Relaxed structures from a DFT study of the ligand transfer F* + AlCl(CH3)2 → CH3* + AlFCl(CH3), which hands CH3 to the added Al atom (originally bonded to 5 F; already with 2 CH3 in place of as many F) on α-AlF3(01-12) with one added AlF3 unit

They can include metastable forms and reference structures, such as a clean host or a free molecule. Learned potentials proposed many of the starting structures, and made any amorphous part.

A slab (Al49C2F145H6), relaxed in r2SCAN+rVV10 with the first 56 atoms held:
202
Lattice="13.872 0 0 0.5614 13.8607 0 0 0 27.5" pbc="T T F"
F 6.68 0.451 6
F 13.616 0.451 6.001
F 3.353 3.916 6
F 10.285 3.914 6.001
F 6.958 7.379 6.001
F 13.898 7.383 6
F 3.633 10.847 6
F 10.57 10.849 6
F 1.965 0.369 7.363
F 8.901 0.369 7.363
F 3.991 1.794 7.396
F 10.927 1.794 7.397
F 5.574 3.834 7.363
F 12.509 3.834 7.362
F 0.663 5.26 7.395
F 7.6 5.259 7.396
F 2.246 7.3 7.363
F 9.181 7.299 7.362
F 4.272 8.725 7.396
F 11.207 8.725 7.395
F 5.854 10.765 7.363
F 12.791 10.765 7.363
F 0.944 12.19 7.396
F 7.88 12.19 7.396
Al 0.153 0.141 7.579
Al 7.089 0.141 7.579
Al 3.762 3.606 7.579
Al 10.697 3.606 7.58
Al 0.434 7.072 7.579
Al 7.37 7.071 7.579
Al 4.042 10.536 7.579
Al 10.978 10.537 7.579
Al 3.605 0.18 7.966
Al 10.541 0.18 7.967
Al 0.277 3.646 7.966
Al 7.214 3.645 7.967
Al 3.886 7.111 7.966
Al 10.822 7.111 7.965
Al 0.559 10.576 7.966
Al 7.494 10.576 7.966
F 6.93 1.913 8.076
F 13.866 1.913 8.076
F 2.002 3.298 8.083
F 8.938 3.297 8.086
F 3.603 5.378 8.076
F 10.539 5.378 8.075
F 5.611 6.763 8.085
F 12.546 6.763 8.082
F 7.211 8.843 8.075
F 14.147 8.843 8.077
F 2.283 10.227 8.084
F 9.219 10.228 8.083
F 3.883 12.308 8.076
F 10.819 12.308 8.077
F 5.891 13.693 8.084
F 12.827 13.693 8.084
F 4.144 3.337 9.422
F 11.074 3.343 9.426
F 0.811 6.8 9.418
F 7.746 6.806 9.425
F 4.425 10.263 9.419
F 11.352 10.271 9.423
F 8.036 13.735 9.42
F 1.077 13.755 9.46
F 3.289 0.618 9.606
F 10.246 0.603 9.621
F 6.899 4.07 9.615
F 13.838 4.053 9.618
F 3.574 7.533 9.616
F 10.506 7.532 9.615
F 7.18 11 9.615
F 14.116 10.996 9.613
F 5.466 0.604 10.848
F 12.401 0.6 10.946
F 0.672 2.009 10.938
F 7.604 2.019 10.886
F 2.133 4.057 10.871
F 9.063 4.068 10.877
F 4.274 5.478 10.887
F 11.207 5.483 10.887
F 5.735 7.527 10.881
F 12.669 7.529 10.876
F 0.947 8.938 10.863
F 7.881 8.949 10.886
F 2.414 10.985 10.868
F 9.342 10.995 10.88
F 4.572 12.407 10.86
F 11.491 12.412 10.888
Al 7.212 0.279 11.135
Al 3.88 3.738 11.136
Al 10.816 3.743 11.144
Al 0.55 7.205 11.134
Al 7.488 7.209 11.141
Al 4.161 10.67 11.132
Al 11.097 10.674 11.141
Al 0.282 0.268 11.223
Al 3.753 0.277 11.316
Al 7.352 3.749 11.35
Al 0.697 10.665 11.346
Al 10.683 0.282 11.364
Al 0.415 3.742 11.355
Al 4.021 7.209 11.351
Al 10.958 7.212 11.353
Al 7.63 10.679 11.351
F 3.508 2.036 11.618
F 10.421 2.048 11.615
F 5.598 3.422 11.612
F 12.53 3.428 11.618
F 7.1 5.511 11.617
F 14.035 5.51 11.599
F 2.269 6.885 11.61
F 9.203 6.889 11.614
F 3.776 8.973 11.615
F 10.704 8.974 11.612
F 12.812 10.341 11.606
F 5.877 10.352 11.612
F 7.377 12.444 11.612
F 14.324 12.414 11.623
F 2.585 13.792 11.609
F 9.483 13.82 11.608
F 6.892 0.742 12.88
F 3.57 4.189 12.879
F 10.496 4.209 12.88
F 7.18 7.676 12.879
F 14.115 7.666 12.871
F 3.857 11.148 12.868
F 10.778 11.132 12.876
F 4.224 0.009 13.025
F 0.038 0.673 12.969
F 11.03 0.007 13.082
F 0.823 3.523 13.066
F 7.74 3.478 13.071
F 4.41 6.93 13.07
F 11.341 6.945 13.074
F 1.097 10.345 13.051
F 8.004 10.413 13.076
F 2.2 0.678 14.292
F 1.247 12.482 14.316
F 9.045 0.629 14.45
F 11.189 2.154 14.43
F 5.72 4.111 14.397
F 12.65 4.132 14.408
F 0.944 5.62 14.425
F 7.868 5.615 14.42
F 2.399 7.571 14.418
F 9.328 7.571 14.428
F 4.547 9.073 14.383
F 11.472 9.076 14.428
F 5.992 11.034 14.445
F 12.938 11.024 14.376
F 8.118 12.547 14.418
Al 7.31 0.423 14.528
F 4.286 2.15 14.508
Al 3.98 3.905 14.529
Al 10.913 3.886 14.528
Al 0.652 7.353 14.523
Al 7.588 7.353 14.528
Al 4.252 10.803 14.516
Al 11.199 10.815 14.524
Al 0.444 0.362 14.717
Al 3.889 0.387 14.789
Al 10.836 0.393 14.926
Al 0.541 3.867 14.899
Al 7.486 3.872 14.907
Al 4.16 7.341 14.908
Al 11.096 7.33 14.921
Al 0.831 10.803 14.875
Al 7.766 10.795 14.922
F 5.66 0.118 15.129
F 12.596 0.069 15.067
F 0.237 2.109 15.054
F 7.166 2.069 15.125
F 2.365 3.565 15.113
F 9.279 3.568 15.105
F 3.858 5.541 15.141
F 10.777 5.532 15.135
F 5.96 7.029 15.096
F 12.895 7.026 15.096
F 0.525 8.996 15.123
F 7.456 8.998 15.138
F 2.642 10.48 15.106
F 9.561 10.494 15.092
F 11.066 12.447 15.144
F 4.126 12.482 15.083
F 0.964 0.08 16.4
F 3.513 0.731 16.476
F 10.528 0.808 16.508
F 0.271 4.284 16.489
F 7.16 4.272 16.488
F 10.805 7.742 16.504
F 3.883 7.773 16.488
F 0.518 11.203 16.46
F 7.476 11.224 16.503
Al 2.221 0.188 17.7
H 2.752 11.501 17.653
H 4.386 12.08 18.029
H 1.576 2.622 18.141
C 3.319 12.256 18.204
C 1.81 1.748 18.758
H 3.146 12.054 19.264
H 0.936 1.576 19.392
H 2.629 2.027 19.426

A slab (Al49C3F144H9), relaxed in r2SCAN+rVV10 with the first 56 atoms held:
205
Lattice="13.872 0 0 0.5614 13.8607 0 0 0 27.5" pbc="T T F"
F 6.68 0.451 6
F 13.616 0.451 6.001
F 3.353 3.916 6
F 10.285 3.914 6.001
F 6.958 7.379 6.001
F 13.898 7.383 6
F 3.633 10.847 6
F 10.57 10.849 6
F 1.965 0.369 7.363
F 8.901 0.369 7.363
F 3.991 1.794 7.396
F 10.927 1.794 7.397
F 5.574 3.834 7.363
F 12.509 3.834 7.362
F 0.663 5.26 7.395
F 7.6 5.259 7.396
F 2.246 7.3 7.363
F 9.181 7.299 7.362
F 4.272 8.725 7.396
F 11.207 8.725 7.395
F 5.854 10.765 7.363
F 12.791 10.765 7.363
F 0.944 12.19 7.396
F 7.88 12.19 7.396
Al 0.153 0.141 7.579
Al 7.089 0.141 7.579
Al 3.762 3.606 7.579
Al 10.697 3.606 7.58
Al 0.434 7.072 7.579
Al 7.37 7.071 7.579
Al 4.042 10.536 7.579
Al 10.978 10.537 7.579
Al 3.605 0.18 7.966
Al 10.541 0.18 7.967
Al 0.277 3.646 7.966
Al 7.214 3.645 7.967
Al 3.886 7.111 7.966
Al 10.822 7.111 7.965
Al 0.559 10.576 7.966
Al 7.494 10.576 7.966
F 6.93 1.913 8.076
F 13.866 1.913 8.076
F 2.002 3.298 8.083
F 8.938 3.297 8.086
F 3.603 5.378 8.076
F 10.539 5.378 8.075
F 5.611 6.763 8.085
F 12.546 6.763 8.082
F 7.211 8.843 8.075
F 14.147 8.843 8.077
F 2.283 10.227 8.084
F 9.219 10.228 8.083
F 3.883 12.308 8.076
F 10.819 12.308 8.077
F 5.891 13.693 8.084
F 12.827 13.693 8.084
F 4.14 3.34 9.422
F 11.075 3.343 9.424
F 0.811 6.798 9.417
F 7.749 6.807 9.424
F 4.425 10.263 9.419
F 11.356 10.267 9.422
F 8.033 13.734 9.419
F 1.075 13.753 9.46
F 3.3 0.605 9.614
F 10.247 0.607 9.618
F 13.846 4.047 9.626
F 6.9 4.073 9.615
F 3.571 7.537 9.614
F 10.505 7.537 9.614
F 7.183 10.999 9.616
F 14.104 11.005 9.606
F 0.944 8.937 10.845
F 5.467 0.6 10.866
F 12.402 0.595 10.946
F 7.606 2.02 10.88
F 2.129 4.061 10.881
F 9.063 4.069 10.876
F 4.274 5.483 10.879
F 11.206 5.486 10.882
F 5.737 7.531 10.875
F 12.669 7.531 10.877
F 7.885 8.949 10.882
F 2.411 10.979 10.866
F 9.349 10.996 10.883
F 4.572 12.402 10.869
F 11.496 12.409 10.881
F 0.669 2.009 10.95
Al 7.212 0.279 11.136
Al 3.877 3.738 11.139
Al 10.816 3.743 11.141
Al 0.55 7.202 11.13
Al 7.487 7.209 11.139
Al 4.166 10.671 11.132
Al 11.1 10.673 11.135
Al 0.285 0.269 11.221
Al 3.755 0.274 11.346
Al 7.351 3.748 11.35
Al 4.023 7.209 11.347
Al 10.956 7.212 11.348
Al 0.695 10.663 11.316
Al 10.682 0.282 11.356
Al 0.418 3.742 11.384
Al 7.634 10.678 11.35
F 3.503 2.038 11.615
F 10.422 2.048 11.615
F 5.599 3.425 11.61
F 12.527 3.432 11.621
F 7.1 5.513 11.615
F 14.032 5.517 11.608
F 2.268 6.892 11.612
F 9.203 6.892 11.616
F 3.777 8.974 11.614
F 10.708 8.976 11.615
F 5.881 10.348 11.615
F 12.816 10.339 11.606
F 7.383 12.44 11.614
F 14.325 12.405 11.623
F 2.579 13.785 11.607
F 9.486 13.814 11.597
F 6.92 0.745 12.875
F 3.579 4.217 12.869
F 10.495 4.215 12.876
F 7.179 7.677 12.878
F 14.114 7.691 12.87
F 3.845 11.133 12.871
F 10.813 11.138 12.88
F 0.035 0.66 12.967
F 1.075 10.308 13.033
F 4.754 13.846 13.048
F 11.015 0 13.075
F 0.807 3.53 13.096
F 7.739 3.482 13.071
F 4.421 6.95 13.067
F 11.34 6.94 13.072
F 8.031 10.403 13.068
F 2.179 0.631 14.326
F 1.22 12.442 14.29
F 4.309 2.149 14.37
F 11.185 2.148 14.425
F 5.728 4.126 14.421
F 12.644 4.123 14.431
F 0.96 5.637 14.441
F 7.869 5.62 14.414
F 2.403 7.609 14.383
F 9.328 7.574 14.444
F 4.562 9.087 14.427
F 11.474 9.074 14.397
F 6.015 11.047 14.393
F 8.166 12.539 14.404
Al 7.311 0.419 14.528
F 9.051 0.637 14.477
Al 3.987 3.88 14.513
Al 10.914 3.885 14.519
Al 0.665 7.354 14.51
Al 7.582 7.353 14.528
Al 4.28 10.824 14.515
Al 11.184 10.805 14.529
F 12.953 10.996 14.514
Al 0.449 0.357 14.709
Al 0.867 10.767 14.795
Al 3.889 0.414 14.876
Al 10.833 0.393 14.913
Al 7.486 3.87 14.912
Al 4.158 7.333 14.902
Al 11.096 7.328 14.907
Al 7.768 10.802 14.905
F 12.586 0.031 15.025
Al 0.547 3.863 15.004
F 5.691 0.082 15.094
F 0.227 2.076 15.079
F 7.172 2.072 15.123
F 2.388 3.534 15.109
F 9.285 3.57 15.101
F 3.845 5.538 15.113
F 10.782 5.537 15.138
F 5.956 7.031 15.11
F 12.906 7.049 15.087
F 7.45 9.002 15.125
F 2.639 10.475 15.083
F 9.562 10.472 15.104
F 11.06 12.437 15.143
F 4.135 12.46 15.124
F 0.547 9.008 15.166
F 1.396 13.783 16.402
F 3.633 0.846 16.464
F 10.587 0.78 16.515
F 7.196 4.294 16.494
F 3.83 7.75 16.481
F 10.848 7.761 16.496
F 7.467 11.22 16.485
F 0.647 11.25 16.477
C 0.271 4.345 16.875
H 13.201 4.869 17.071
H 1.065 4.998 17.256
H 0.275 3.466 17.526
Al 1.252 12.518 17.69
H 3.265 10.928 17.801
H 3.798 12.616 17.862
C 3.026 11.921 18.199
H 12.753 13.342 18.17
C 13.592 12.977 18.771
H 3.127 11.84 19.284
H 13.231 12.125 19.353
H 13.828 13.765 19.491
